Relaxed point defects in K4GeSn3O6 (R3)

Each is one defect in a periodic cell, named by the atoms that it adds and removes. Nearby atoms may have rearranged, and its site needn't be the most stable one. Unless it was free, the lattice is the bulk crystal's, which may come from another functional.

O in place of one K atom (Ge4K15O25Sn12, charge -1), loosely relaxed in r2SCAN+rVV10:
56
Lattice="11.5472 0 0 5.7736 -10.0002 0 5.7736 -3.3334 -9.5549" pbc="T T T"
Ge 5.785 -3.294 -9.31
O 11.743 -11.672 -8.401
K 14.523 -11.741 -8.374
O 10.2 -9.074 -8.388
K 11.566 -6.678 -8.391
O 7.134 -4.279 -8.447
O 15.828 -3.98 -8.43
K 20.134 -11.43 -8.281
O 17.683 -9.849 -8.331
K 17.304 -6.872 -8.28
O 14.388 -6.698 -8.3
O 10.203 -4.268 -8.301
Sn 11.502 -10.024 -7.158
Sn 8.616 -4.987 -7.183
Sn 14.549 -4.986 -7.18
Ge 17.422 -9.991 -6.648
O 15.842 -10.747 -6.205
K 11.465 -3.403 -5.955
K 5.817 -3.334 -6.011
O 18.617 -11.07 -5.879
O 10.217 -10.99 -5.895
O 17.351 -8.387 -5.891
K 14.526 -8.219 -5.947
O 15.974 -5.727 -5.889
O 8.601 -3.361 -5.896
Sn 14.537 -11.634 -4.831
Sn 5.842 -6.694 -4.742
Sn 2.917 -1.651 -4.729
Ge 11.593 -6.654 -4.606
O 13.01 -7.556 -3.745
O 11.699 -4.989 -3.709
K 11.482 -9.944 -3.578
O 10.188 -7.377 -3.627
K 8.794 -4.925 -3.579
K 14.527 -5.087 -3.538
O 10.195 -2.317 -3.534
O 8.617 -10.114 -3.411
K 17.396 -9.963 -3.412
O 16.055 -7.539 -3.431
Sn 8.776 -8.304 -2.485
Sn 14.42 -8.231 -2.394
Sn 11.593 -3.378 -2.435
Ge 5.821 -3.307 -2.225
K 11.582 -6.651 -1.289
O 7.21 -4.213 -1.34
O 4.361 -4.032 -1.328
O 5.936 -1.658 -1.335
O 14.359 -6.625 -1.156
O 10.218 -4.194 -1.158
O 10.137 -9.04 -1.114
K 5.719 -6.629 -1.114
K 8.753 -1.735 -1.142
K 2.984 -1.586 -1.118
Sn 8.654 -4.938 -0.06
Sn 2.977 -4.926 -0.019
Sn 5.785 -0.055 -0.039

O in place of one K atom (Ge4K15O25Sn12, charge -3), loosely relaxed in r2SCAN+rVV10:
56
Lattice="11.5472 0 0 5.7736 -10.0002 0 5.7736 -3.3334 -9.5549" pbc="T T T"
Sn 8.651 -8.268 -9.469
Ge 5.808 -3.289 -9.315
K 11.53 -6.686 -8.482
O 7.154 -4.269 -8.454
O 11.75 -11.673 -8.392
O 18.682 -9.251 -8.415
O 10.254 -9.061 -8.416
O 15.848 -4.009 -8.422
K 20.276 -11.464 -8.326
O 14.366 -6.686 -8.292
K 17.323 -6.732 -8.319
O 10.227 -4.256 -8.235
K 14.554 -11.729 -8.141
Sn 11.527 -9.999 -7.158
Ge 17.448 -9.934 -7.197
Sn 8.613 -5.041 -7.174
Sn 14.519 -4.979 -7.166
O 18.632 -10.961 -6.094
O 17.276 -8.39 -6.114
K 5.782 -3.331 -5.988
O 10.233 -10.96 -5.897
K 14.545 -8.309 -5.945
O 15.949 -5.691 -5.877
K 11.323 -3.186 -5.896
O 15.481 -10.757 -5.767
O 8.51 -3.506 -5.82
Sn 20.134 -11.578 -4.852
Sn 17.402 -6.801 -4.869
Ge 11.573 -6.679 -4.556
Sn 8.506 -1.779 -4.609
K 17.247 -10.057 -3.814
O 12.986 -7.599 -3.707
O 11.702 -5.019 -3.671
K 11.419 -9.972 -3.541
O 16.052 -7.575 -3.505
O 10.179 -7.391 -3.536
K 14.54 -5.069 -3.512
K 8.774 -4.992 -3.532
O 8.57 -10.107 -3.428
O 10.069 -2.464 -3.38
Sn 8.709 -8.33 -2.447
Sn 14.456 -8.246 -2.394
Sn 11.578 -3.409 -2.384
Ge 5.902 -3.285 -2.271
O 4.464 -4.055 -1.495
O 7.271 -4.226 -1.324
O 5.957 -1.644 -1.266
K 5.688 -6.567 -1.171
O 14.416 -6.614 -1.193
K 3.009 -1.664 -1.152
O 10.066 -9.062 -1.061
K 11.62 -6.697 -1.149
O 10.282 -4.297 -1.052
K 8.744 -1.747 -1.101
Sn 8.657 -4.968 -0.004
Sn 5.765 -0.033 0.001

O in place of one K atom (Ge4K15O25Sn12, charge +2, atomic moments summing to 0.7 μB), loosely relaxed in r2SCAN+rVV10:
56
Lattice="11.5472 0 0 5.7736 -10.0002 0 5.7736 -3.3334 -9.5549" pbc="T T T"
Sn 8.703 -8.367 -9.549
O 11.788 -11.68 -8.593
K 17.136 -6.842 -8.45
O 14.223 -6.621 -8.519
O 7.091 -4.46 -8.521
O 15.714 -3.999 -8.546
K 14.566 -11.677 -8.425
K 20.225 -11.537 -8.381
O 10.138 -4.253 -8.372
Ge 5.763 -3.372 -8.407
O 10.195 -9.107 -8.343
K 11.487 -6.651 -8.304
Sn 11.594 -10.019 -7.178
Sn 14.377 -5.063 -7.193
Sn 8.691 -4.998 -7.145
Ge 17.405 -10.049 -6.93
O 18.765 -10.992 -6.173
O 15.857 -10.723 -6.206
O 17.506 -8.374 -6.18
O 15.873 -5.871 -6.13
O 8.554 -3.318 -6.063
O 10.249 -10.96 -6.036
K 8.739 -8.515 -5.965
K 14.526 -8.287 -6.044
K 11.509 -3.314 -5.972
Sn 14.477 -11.651 -4.916
Sn 17.325 -6.69 -4.949
Sn 3.113 -1.799 -4.801
Ge 11.598 -6.674 -4.659
K 17.435 -10.044 -3.766
O 12.995 -7.57 -3.811
O 10.129 -7.435 -3.777
O 11.689 -5.028 -3.765
K 8.72 -4.941 -3.737
O 8.692 -10.167 -3.566
K 11.541 -10.073 -3.603
O 16.049 -7.582 -3.603
K 14.593 -5.033 -3.605
O 4.916 -2.822 -3.618
O 10.133 -2.379 -3.625
Sn 8.79 -8.385 -2.539
Sn 14.436 -8.249 -2.515
Sn 11.498 -3.419 -2.505
Ge 5.588 -3.159 -2.039
O 7.064 -4.149 -1.768
K 11.577 -6.66 -1.376
K 5.671 -6.62 -1.281
O 10.099 -4.297 -1.259
K 8.708 -1.697 -1.301
O 5.997 -1.604 -1.255
O 14.393 -6.643 -1.233
K 2.914 -1.558 -1.199
O 10.16 -9.017 -1.148
O 4.287 -3.964 -1.109
Sn 8.424 -4.873 -0.262
Sn 11.537 -9.994 -0.002

O in place of one K atom (Ge4K15O25Sn12, charge -2, atomic moments summing to 0.7 μB), loosely relaxed in r2SCAN+rVV10:
56
Lattice="11.5472 0 0 5.7736 -10.0002 0 5.7736 -3.3334 -9.5549" pbc="T T T"
Sn 8.603 -8.307 -9.451
Ge 5.793 -3.309 -9.322
O 11.715 -11.685 -8.405
O 18.453 -9.365 -8.386
O 10.173 -9.088 -8.367
K 11.508 -6.708 -8.447
O 7.148 -4.271 -8.444
O 15.842 -4.035 -8.443
K 14.497 -11.769 -8.291
K 20.235 -11.496 -8.295
K 17.293 -6.761 -8.3
O 14.349 -6.702 -8.286
O 10.214 -4.279 -8.266
Sn 11.503 -10.023 -7.16
Sn 8.617 -5.012 -7.172
Sn 14.52 -4.987 -7.178
Ge 17.442 -9.962 -6.951
O 15.816 -10.747 -6.068
O 18.642 -10.995 -6.006
O 17.287 -8.39 -6.018
K 5.81 -3.343 -5.992
O 10.252 -10.995 -5.871
K 14.531 -8.267 -5.941
O 15.934 -5.707 -5.87
O 8.573 -3.405 -5.874
K 11.437 -3.315 -5.936
Sn 14.486 -11.656 -4.799
Sn 8.636 -11.615 -4.794
Sn 17.374 -6.758 -4.811
Ge 11.573 -6.662 -4.57
O 12.986 -7.578 -3.72
O 11.702 -4.998 -3.684
K 11.461 -9.969 -3.555
K 17.346 -10.005 -3.641
O 10.174 -7.371 -3.564
K 8.768 -4.931 -3.555
O 16.041 -7.57 -3.465
K 14.532 -5.075 -3.49
O 10.139 -2.37 -3.484
O 8.606 -10.117 -3.416
Sn 8.736 -8.323 -2.464
Sn 14.422 -8.238 -2.385
Sn 11.573 -3.387 -2.41
Ge 5.836 -3.307 -2.227
O 4.398 -4.041 -1.377
O 7.225 -4.238 -1.319
O 5.951 -1.648 -1.296
K 11.579 -6.669 -1.194
O 14.376 -6.627 -1.159
K 8.732 -1.755 -1.15
O 10.09 -9.044 -1.072
K 5.662 -6.584 -1.13
O 10.223 -4.229 -1.116
K 2.993 -1.649 -1.126
Sn 8.649 -4.958 -0.024
Sn 5.763 -0.049 -0.014

O in place of one Sn atom (Ge4K16O25Sn11, charge -2), loosely relaxed in r2SCAN+rVV10:
56
Lattice="11.5472 0 0 5.7736 -10.0002 0 5.7736 -3.3334 -9.5549" pbc="T T T"
Ge 5.806 -3.359 -9.443
O 11.751 -11.67 -8.697
O 7.214 -4.227 -8.534
K 14.517 -11.754 -8.385
K 11.585 -6.65 -8.431
O 15.905 -4.037 -8.414
O 10.134 -9.001 -8.334
O 14.39 -6.658 -8.327
K 17.293 -6.606 -8.319
O 10.286 -4.201 -8.255
K 20.418 -11.529 -8.164
Sn 11.714 -9.994 -7.393
Ge 17.133 -9.89 -7.166
Sn 14.522 -4.955 -7.199
Sn 8.654 -4.932 -7.236
O 18.482 -10.865 -6.556
O 15.699 -10.677 -6.119
O 17.385 -8.293 -6.14
O 10.604 -10.842 -6.019
K 5.734 -3.259 -6.045
K 11.536 -3.127 -6.009
K 14.496 -8.202 -5.948
O 8.514 -3.343 -5.937
K 8.689 -8.946 -5.816
O 15.893 -5.67 -5.848
Sn 14.368 -11.584 -4.876
Sn 17.313 -6.769 -4.811
Ge 11.533 -6.771 -4.694
O 11.511 -5.031 -3.964
K 17.638 -10.29 -3.881
O 10.079 -7.367 -3.755
O 12.932 -7.519 -3.688
K 8.604 -4.969 -3.701
K 11.194 -10.082 -3.596
K 14.449 -4.94 -3.574
O 15.979 -7.658 -3.536
O 9.955 -2.345 -3.502
O 8.512 -9.811 -3.289
O 13.03 -2.74 -2.833
Sn 11.321 -3.524 -2.684
Sn 14.384 -8.299 -2.433
Sn 8.779 -8.152 -2.311
Ge 5.869 -3.308 -2.22
K 5.687 -6.634 -1.257
O 7.268 -4.21 -1.338
O 4.426 -4.092 -1.336
O 5.94 -1.681 -1.295
K 3.04 -1.491 -1.272
O 14.376 -6.678 -1.171
K 11.637 -6.649 -1.236
O 10.388 -4.181 -1.07
K 8.75 -1.703 -1.139
O 10.289 -8.931 -1.038
Sn 3.002 -4.94 -0.091
Sn 8.684 -4.959 -0.026
Sn 5.876 -0.042 -0.023

O in place of one Sn atom (Ge4K16O25Sn11, charge -4), loosely relaxed in r2SCAN+rVV10:
56
Lattice="11.5472 0 0 5.7736 -10.0002 0 5.7736 -3.3334 -9.5549" pbc="T T T"
Sn 11.608 -3.358 -9.54
Ge 5.798 -3.339 -9.373
O 11.759 -11.666 -8.576
O 7.227 -4.256 -8.517
O 14.382 -6.938 -8.366
K 11.683 -6.599 -8.381
O 15.897 -4.055 -8.44
K 14.506 -11.773 -8.287
O 10.221 -8.947 -8.346
K 17.112 -6.555 -8.299
O 10.261 -4.171 -8.189
K 20.504 -11.576 -7.986
Sn 11.807 -9.921 -7.372
O 18.227 -10.699 -7.341
Ge 16.839 -9.625 -7.173
Sn 8.637 -4.9 -7.144
Sn 14.374 -4.783 -7.075
K 11.73 -2.916 -5.951
O 10.694 -10.622 -5.936
O 15.76 -10.627 -5.92
O 17.529 -8.333 -5.938
K 14.404 -8.069 -5.902
O 15.866 -5.779 -5.929
O 8.468 -3.292 -5.881
K 5.522 -3.15 -5.9
K 8.613 -9.029 -5.839
O 14.396 -3.28 -5.762
Sn 17.299 -6.663 -4.798
Sn 14.412 -11.596 -4.734
Ge 11.507 -6.695 -4.566
O 11.609 -4.999 -3.767
K 17.39 -10.02 -3.693
O 12.887 -7.562 -3.594
O 10.039 -7.352 -3.635
K 8.733 -4.903 -3.563
K 14.461 -4.922 -3.643
K 11.208 -10.036 -3.508
O 15.972 -7.566 -3.474
O 10.085 -2.344 -3.458
O 8.435 -9.945 -3.313
Sn 11.552 -3.399 -2.474
Sn 14.388 -8.271 -2.368
Sn 8.652 -8.251 -2.328
Ge 5.788 -3.304 -2.212
O 7.128 -4.258 -1.363
O 4.265 -4.038 -1.372
K 5.677 -6.617 -1.192
O 10.278 -4.259 -1.159
O 5.865 -1.691 -1.242
K 2.975 -1.533 -1.233
K 11.593 -6.677 -1.124
O 14.363 -6.683 -1.084
O 10.139 -8.986 -1.004
K 8.704 -1.842 -1.003
Sn 8.666 -5.115 -0.083
Sn 2.976 -4.944 -0.014

O in place of one Sn atom (Ge4K16O25Sn11, charge -3, atomic moments summing to 0.7 μB), loosely relaxed in r2SCAN+rVV10:
56
Lattice="11.5472 0 0 5.7736 -10.0002 0 5.7736 -3.3334 -9.5549" pbc="T T T"
Sn 11.618 -3.371 -9.526
Ge 5.833 -3.326 -9.403
O 11.742 -11.679 -8.561
O 7.231 -4.245 -8.527
O 15.909 -4.107 -8.514
K 11.58 -6.606 -8.376
K 14.513 -11.736 -8.284
O 10.199 -8.97 -8.333
O 14.32 -6.744 -8.296
K 17.239 -6.584 -8.327
O 10.259 -4.163 -8.18
K 20.469 -11.619 -8.018
Sn 11.759 -9.949 -7.329
O 18.244 -10.742 -7.246
Ge 16.877 -9.638 -7.159
Sn 14.539 -4.932 -7.193
Sn 8.631 -4.893 -7.142
O 15.931 -5.819 -5.969
K 11.676 -2.969 -5.954
O 10.623 -10.701 -5.932
O 15.72 -10.605 -5.944
O 17.55 -8.344 -5.922
K 14.411 -8.127 -5.875
O 14.303 -3.441 -5.903
O 8.453 -3.285 -5.887
K 5.545 -3.185 -5.906
K 8.62 -9.014 -5.823
Sn 5.786 -6.691 -4.775
Sn 14.404 -11.59 -4.741
Ge 11.523 -6.655 -4.554
K 17.404 -10.03 -3.71
O 10.058 -7.349 -3.657
O 11.616 -4.993 -3.684
K 14.457 -4.958 -3.653
O 12.903 -7.551 -3.617
K 8.728 -4.89 -3.557
K 11.21 -10.017 -3.523
O 15.963 -7.562 -3.487
O 10.092 -2.346 -3.479
O 8.429 -9.886 -3.267
Sn 14.385 -8.275 -2.377
Sn 11.54 -3.365 -2.441
Sn 8.707 -8.201 -2.29
Ge 5.771 -3.299 -2.201
O 4.259 -4.041 -1.358
O 7.125 -4.217 -1.312
O 5.836 -1.679 -1.257
K 5.673 -6.615 -1.18
K 2.981 -1.518 -1.23
O 14.362 -6.691 -1.095
K 11.596 -6.636 -1.132
O 10.228 -4.194 -1.115
K 8.686 -1.769 -1.11
O 10.205 -8.952 -0.988
Sn 2.967 -4.966 -0.014
Sn 8.634 -4.997 -0.032

O in place of one Ge atom (Ge3K16O25Sn12, charge -2), loosely relaxed in r2SCAN+rVV10:
56
Lattice="11.5472 0 0 5.7736 -10.0002 0 5.7736 -3.3334 -9.5549" pbc="T T T"
O 16.092 -4.067 -9.137
K 11.563 -6.657 -8.471
K 14.36 -11.976 -8.388
K 20.592 -11.48 -8.439
O 11.889 -11.186 -8.424
K 17.182 -6.441 -8.429
O 7.52 -4.627 -8.448
O 14.83 -3.977 -8.374
O 10.022 -8.853 -8.217
O 14.331 -6.914 -8.2
O 10.481 -4.196 -8.182
Sn 11.574 -9.783 -7.1
Sn 8.87 -5.056 -7.104
Ge 17.352 -9.997 -7.023
Sn 14.205 -5.287 -6.958
K 5.752 -3.335 -6.9
O 18.736 -10.898 -6.132
O 15.888 -10.757 -6.108
O 17.44 -8.366 -6.085
O 15.948 -5.701 -5.955
O 10.242 -10.876 -5.896
K 8.698 -8.417 -5.903
K 14.571 -8.362 -5.893
O 8.549 -3.368 -5.902
K 11.493 -3.269 -5.888
Sn 14.485 -11.662 -4.856
Sn 20.216 -11.622 -4.871
Sn 17.355 -6.701 -4.867
Ge 11.566 -6.657 -4.568
K 17.338 -10.01 -3.697
O 12.952 -7.578 -3.673
K 11.458 -9.999 -3.557
O 10.074 -7.381 -3.641
O 11.702 -5.011 -3.645
K 8.721 -4.897 -3.569
O 8.552 -10.054 -3.528
O 16.022 -7.563 -3.541
K 14.535 -5.077 -3.525
O 10.126 -2.371 -3.519
Sn 8.719 -8.334 -2.419
Sn 14.43 -8.278 -2.425
Sn 11.534 -3.375 -2.406
Ge 5.792 -3.325 -2.189
O 7.138 -4.28 -1.266
O 4.284 -4.018 -1.303
O 5.899 -1.678 -1.292
K 11.572 -6.67 -1.23
O 14.383 -6.672 -1.161
K 8.655 -1.815 -1.185
O 10.114 -9.064 -1.125
K 5.672 -6.65 -1.122
O 10.184 -4.26 -1.148
K 2.987 -1.555 -1.139
Sn 11.635 -9.996 -0.053
Sn 2.892 -4.925 -0.053
Sn 8.638 -5.056 -0.042

O in place of one Ge atom (Ge3K16O25Sn12, charge -4), loosely relaxed in r2SCAN+rVV10:
56
Lattice="11.5472 0 0 5.7736 -10.0002 0 5.7736 -3.3334 -9.5549" pbc="T T T"
K 20.797 -11.715 -8.512
K 14.414 -11.977 -8.384
K 11.567 -6.69 -8.42
K 17.141 -6.399 -8.356
O 7.432 -4.543 -8.448
O 11.992 -11.218 -8.226
O 10.041 -8.935 -8.206
O 14.284 -6.933 -8.169
O 10.391 -4.264 -8.237
O 15.413 -4.196 -8.22
Sn 8.784 -5.112 -7.149
Ge 17.345 -10.019 -6.986
Sn 11.575 -9.766 -7.006
Sn 14.29 -5.173 -6.988
K 5.817 -3.332 -6.656
O 18.724 -10.919 -6.07
O 15.864 -10.771 -6.089
O 17.436 -8.366 -6.109
K 8.669 -8.438 -5.902
O 8.619 -3.432 -5.891
K 11.462 -3.298 -5.92
O 10.239 -10.873 -5.815
K 14.523 -8.306 -5.817
O 15.952 -5.71 -5.834
Sn 14.449 -11.678 -4.854
Sn 20.209 -11.649 -4.817
Sn 17.331 -6.748 -4.785
Ge 11.408 -6.555 -4.7
O 12.793 -7.406 -3.963
O 9.952 -7.354 -3.655
O 11.58 -4.928 -3.667
K 17.316 -9.997 -3.564
O 15.92 -7.559 -3.592
O 8.563 -10.075 -3.477
K 11.549 -9.882 -3.532
K 14.431 -5.227 -3.518
K 8.685 -4.898 -3.536
O 10.064 -2.364 -3.497
Sn 8.718 -8.345 -2.365
Sn 11.52 -3.336 -2.412
Sn 14.532 -8.5 -2.302
Ge 5.824 -3.374 -2.147
O 16.057 -9.323 -1.359
K 11.654 -6.715 -1.396
O 4.286 -4.024 -1.279
O 5.981 -1.723 -1.258
O 7.134 -4.369 -1.235
O 10.211 -9.093 -1.139
K 5.675 -6.913 -1.056
O 14.375 -6.718 -1.134
O 10.203 -4.206 -1.097
K 2.982 -1.586 -1.111
K 8.892 -1.623 -1.02
Sn 8.666 -5.067 -0.006
Sn 2.901 -4.998 -0.04
Sn 5.907 -0.052 -0.02

O in place of one Ge atom (Ge3K16O25Sn12, charge -1, atomic moments summing to 0.8 μB), loosely relaxed in r2SCAN+rVV10:
56
Lattice="11.5472 0 0 5.7736 -10.0002 0 5.7736 -3.3334 -9.5549" pbc="T T T"
O 16.093 -4.094 -9.078
K 11.564 -6.657 -8.496
K 14.36 -11.967 -8.383
K 20.57 -11.459 -8.427
O 11.889 -11.173 -8.401
K 17.189 -6.48 -8.419
O 7.519 -4.653 -8.421
O 14.837 -3.96 -8.336
O 10.018 -8.846 -8.219
O 14.33 -6.921 -8.213
O 10.473 -4.193 -8.193
Sn 11.547 -9.767 -7.09
Sn 8.893 -5.039 -7.092
Ge 17.356 -10 -7.015
Sn 14.199 -5.319 -6.957
K 5.766 -3.328 -6.85
O 18.743 -10.896 -6.13
O 15.892 -10.762 -6.112
O 17.438 -8.361 -6.09
O 15.938 -5.696 -5.952
O 10.239 -10.861 -5.884
K 8.679 -8.412 -5.913
K 14.578 -8.38 -5.91
O 8.562 -3.374 -5.891
K 11.507 -3.255 -5.902
Sn 14.493 -11.656 -4.857
Sn 20.216 -11.624 -4.868
Sn 17.35 -6.7 -4.875
Ge 11.564 -6.656 -4.549
K 17.34 -10.008 -3.694
O 12.951 -7.582 -3.709
O 10.079 -7.382 -3.67
O 11.706 -5.01 -3.678
K 11.47 -10.014 -3.557
K 8.707 -4.898 -3.566
O 8.545 -10.058 -3.521
O 16.028 -7.56 -3.54
K 14.544 -5.056 -3.529
O 10.124 -2.365 -3.514
Sn 8.727 -8.329 -2.432
Sn 14.428 -8.269 -2.444
Sn 11.531 -3.381 -2.418
Ge 5.79 -3.328 -2.187
O 7.14 -4.279 -1.279
O 4.285 -4.018 -1.305
O 5.903 -1.676 -1.306
K 11.571 -6.669 -1.222
O 14.375 -6.675 -1.169
O 10.187 -4.26 -1.156
K 8.656 -1.813 -1.176
O 10.108 -9.06 -1.125
K 5.676 -6.655 -1.12
K 2.977 -1.558 -1.14
Sn 11.63 -10.002 -0.068
Sn 8.636 -5.061 -0.061
Sn 2.895 -4.926 -0.062

O in place of one Ge atom (Ge3K16O25Sn12, charge -3, atomic moments summing to 0.7 μB), loosely relaxed in r2SCAN+rVV10:
56
Lattice="11.5472 0 0 5.7736 -10.0002 0 5.7736 -3.3334 -9.5549" pbc="T T T"
K 20.725 -11.711 -8.533
K 14.408 -11.967 -8.363
K 11.576 -6.691 -8.411
K 17.141 -6.397 -8.373
O 7.47 -4.581 -8.419
O 11.95 -11.247 -8.29
O 15.423 -4.19 -8.274
O 10.042 -8.941 -8.224
O 14.282 -6.919 -8.191
O 10.428 -4.235 -8.204
Sn 8.829 -5.086 -7.108
Ge 17.341 -10.012 -6.985
Sn 11.57 -9.805 -7.043
Sn 14.304 -5.151 -7.026
K 5.816 -3.334 -6.681
O 18.725 -10.911 -6.09
O 15.868 -10.759 -6.072
O 17.435 -8.361 -6.1
K 8.684 -8.448 -5.906
K 14.556 -8.301 -5.886
O 15.957 -5.696 -5.863
O 8.601 -3.399 -5.873
K 11.489 -3.3 -5.895
O 10.232 -10.881 -5.829
Sn 14.485 -11.67 -4.815
Sn 20.195 -11.646 -4.832
Sn 17.352 -6.713 -4.828
Ge 11.52 -6.649 -4.589
O 12.925 -7.55 -3.77
K 17.291 -9.981 -3.563
O 15.931 -7.487 -3.6
O 10.048 -7.4 -3.634
O 11.649 -5.016 -3.635
O 8.551 -10.071 -3.484
K 11.498 -10.002 -3.526
K 14.504 -5.086 -3.544
K 8.708 -4.917 -3.533
O 10.128 -2.409 -3.511
Sn 8.728 -8.347 -2.376
Sn 14.456 -8.285 -2.412
Sn 11.548 -3.384 -2.395
Ge 5.817 -3.375 -2.143
O 15.806 -9.336 -1.436
O 4.281 -4.027 -1.272
K 11.578 -6.69 -1.24
O 14.3 -6.655 -1.163
O 7.126 -4.375 -1.245
O 5.971 -1.727 -1.247
O 10.178 -9.108 -1.126
K 5.647 -6.882 -1.072
O 10.198 -4.237 -1.11
K 2.984 -1.584 -1.101
K 8.841 -1.67 -1.05
Sn 8.648 -5.069 -0.007
Sn 2.893 -4.953 -0.019
Sn 5.898 -0.047 -0.024

One O vacancy (Ge8K32O47Sn24, charge +2), relaxed in r2SCAN+rVV10:
111
Lattice="0 13.3336 -4.7775 -11.5472 6.6668 4.7775 11.5472 6.6668 4.7775" pbc="T T T"
Ge -0.022 13.551 -4.346
Sn -2.841 11.711 -2.402
Sn 2.83 11.745 -2.418
Sn -0.032 16.6 -2.413
Ge 0.002 6.7 -2.219
Ge -5.777 16.672 -2.192
Ge 5.786 16.676 -2.192
O 0.095 8.338 -1.319
O -4.397 15.752 -1.295
O 4.299 15.948 -1.298
K -2.835 8.427 -1.184
K 5.697 13.35 -1.162
O -1.332 15.7 -1.186
K -2.872 18.261 -1.179
O -1.416 10.98 -1.145
O 2.751 13.33 -1.148
K 0.01 13.291 -0.923
Sn -2.819 5.035 -0.052
Sn 2.828 5.063 -0.056
Sn -0.011 9.943 -0.04
Sn -8.606 15.029 -0.045
Sn -2.966 15.033 -0.019
Sn 2.96 15.043 -0.02
Sn 8.613 15.065 -0.025
Sn -5.767 19.936 -0.04
Ge -5.774 10.004 0.193
Ge 5.78 9.999 0.2
Ge 0.005 19.981 0.194
O -10.188 19.258 1.049
K -0.003 6.701 1.118
O -4.4 9.089 1.078
O 4.29 9.268 1.066
O 5.88 11.646 1.08
O -5.669 11.653 1.074
O 1.375 19.069 1.071
O -1.486 19.263 1.063
O 10.08 19.366 1.065
O -1.361 4.185 1.201
K 5.671 6.677 1.202
O -1.359 9.093 1.246
K -2.856 11.572 1.231
K 2.956 11.749 1.232
K -8.595 11.758 1.194
O -2.971 16.645 1.224
K -5.776 16.674 1.158
K 5.774 16.669 1.157
O 8.578 16.701 1.238
K 11.457 16.686 1.201
K -8.46 21.632 1.224
K 2.927 21.574 1.201
O 2.762 6.628 1.26
O -7.202 14.29 1.252
O 4.356 14.271 1.254
K -0.099 16.672 1.257
O -7.138 19.099 1.27
O 4.428 19.085 1.262
Sn 2.943 8.359 2.345
Sn -5.788 13.277 2.336
Sn -2.827 18.36 2.347
Sn -8.59 8.349 2.354
Sn -2.944 8.382 2.351
Sn 8.618 8.38 2.356
Sn 5.766 13.266 2.353
Sn 2.837 18.377 2.356
Ge 0.006 13.339 2.589
O -10.172 12.456 3.448
O -5.67 4.98 3.477
O 5.887 4.987 3.465
K -5.768 10.008 3.53
K 5.762 9.998 3.531
K 11.461 10.113 3.49
O 1.379 12.426 3.471
O -1.483 12.607 3.461
O 10.071 12.606 3.459
O 0.108 14.984 3.477
K -0.002 20.002 3.536
O -4.39 22.429 3.476
O 4.291 22.609 3.458
K -8.561 5.075 3.584
K 2.979 5.102 3.605
O 4.346 7.613 3.641
O -2.994 9.973 3.641
K -0.1 10.011 3.591
O -7.12 12.422 3.649
K -8.614 14.919 3.59
K 2.937 14.912 3.605
K -2.833 15.087 3.603
O -1.419 17.611 3.634
O 2.769 19.981 3.634
K 5.65 20.012 3.6
K -2.873 24.898 3.572
O -7.178 7.613 3.651
O 8.564 9.973 3.659
O 4.427 12.416 3.659
O -1.345 22.424 3.654
Sn 5.754 6.606 4.728
Sn -2.831 11.694 4.736
Sn 2.835 11.705 4.745
Sn -0.009 16.612 4.73
O 0.105 8.309 5.84
K 0.002 13.337 5.854
O -4.392 15.746 5.871
O 4.287 15.939 5.86
K -2.827 8.418 5.982
K 8.529 8.452 5.981
O -1.421 10.954 6.03
O 2.771 13.293 6.045
K 5.677 13.347 5.986
O -1.345 15.753 6.043
K -2.849 18.253 5.964
Sn -0.015 9.936 7.11
